Relaxed crystal structures

NeNi32Ge16Si16 (P1), no spin, relaxed in r2SCAN:
{"group": "P1", "cell": {"a": 10.47, "b": 10.414, "c": 11.563, "alpha": 55.94, "beta": 89.78, "gamma": 59.52}, "sites": [["Ni", "1a", 0.438, 0.125, 0.086], ["Ni", "1a", 0.9371, 0.1169, 0.0991], ["Ni", "1a", 0.4622, 0.0766, 0.6184], ["Ni", "1a", 0.9347, 0.1211, 0.6009], ["Ni", "1a", 0.1902, 0.125, 0.029], ["Ni", "1a", 0.6902, 0.1177, 0.0426], ["Ni", "1a", 0.1857, 0.1047, 0.5552], ["Ni", "1a", 0.6953, 0.1214, 0.5469], ["Ni", "1a", 0.1805, 0.6695, 0.3367], ["Ni", "1a", 0.6809, 0.6252, 0.3458], ["Ni", "1a", 0.1881, 0.6148, 0.8518], ["Ni", "1a", 0.6954, 0.6068, 0.8603], ["Ni", "1a", 0.4401, 0.6266, 0.29], ["Ni", "1a", 0.9058, 0.6608, 0.2773], ["Ni", "1a", 0.4426, 0.6086, 0.7987], ["Ni", "1a", 0.9463, 0.613, 0.7951], ["Ni", "1a", 0.3135, 0.371, 0.1783], ["Ni", "1a", 0.8098, 0.3706, 0.1791], ["Ni", "1a", 0.3056, 0.3799, 0.6705], ["Ni", "1a", 0.8127, 0.3713, 0.6762], ["Ni", "1a", 0.0592, 0.3561, 0.2347], ["Ni", "1a", 0.5528, 0.3792, 0.2329], ["Ni", "1a", 0.0567, 0.3732, 0.7291], ["Ni", "1a", 0.5544, 0.3711, 0.735], ["Ni", "1a", 0.0594, 0.878, 0.4284], ["Ni", "1a", 0.552, 0.878, 0.4327], ["Ni", "1a", 0.0564, 0.8745, 0.9258], ["Ni", "1a", 0.5653, 0.8648, 0.9275], ["Ni", "1a", 0.3063, 0.8782, 0.4825], ["Ni", "1a", 0.8083, 0.867, 0.49], ["Ni", "1a", 0.3048, 0.8726, 0.9822], ["Ni", "1a", 0.806, 0.8714, 0.9838], ["Ge", "1a", 0.2772, 0.1243, 0.2175], ["Ge", "1a", 0.7802, 0.1214, 0.2453], ["Ge", "1a", 0.2847, 0.1206, 0.7417], ["Ge", "1a", 0.7775, 0.1247, 0.7446], ["Ge", "1a", 0.0258, 0.6334, 0.4858], ["Ge", "1a", 0.5312, 0.6195, 0.4959], ["Ge", "1a", 0.0355, 0.6156, 1.0025], ["Ge", "1a", 0.5294, 0.6216, 0.9956], ["Ge", "1a", 0.4692, 0.3652, 0.0362], ["Ge", "1a", 0.9677, 0.3654, 0.0323], ["Ge", "1a", 0.4638, 0.372, 0.5302], ["Ge", "1a", 0.9626, 0.3788, 0.5224], ["Ge", "1a", 0.2177, 0.8868, 0.2782], ["Ge", "1a", 0.7024, 0.8832, 0.2841], ["Ge", "1a", 0.2178, 0.8594, 0.7904], ["Ge", "1a", 0.7303, 0.8597, 0.7895], ["Si", "1a", 0.019, 0.1238, 0.4141], ["Si", "1a", 0.5491, 0.1246, 0.4076], ["Si", "1a", 0.0265, 0.1221, 0.907], ["Si", "1a", 0.5284, 0.1208, 0.9037], ["Si", "1a", 0.2738, 0.6308, 0.159], ["Si", "1a", 0.7818, 0.6184, 0.1606], ["Si", "1a", 0.2766, 0.6238, 0.6591], ["Si", "1a", 0.7814, 0.6166, 0.6637], ["Si", "1a", 0.3161, 0.1502, 0.4059], ["Si", "1a", 0.7167, 0.3747, 0.3659], ["Si", "1a", 0.2184, 0.3751, 0.8564], ["Si", "1a", 0.7217, 0.3644, 0.867], ["Si", "1a", 0.4717, 0.8701, 0.1092], ["Si", "1a", 0.9689, 0.8697, 0.1151], ["Si", "1a", 0.4844, 0.8299, 0.6443], ["Si", "1a", 0.9711, 0.8678, 0.6198], ["Ne", "1a", 0.1938, 0.419, 0.3971]]}
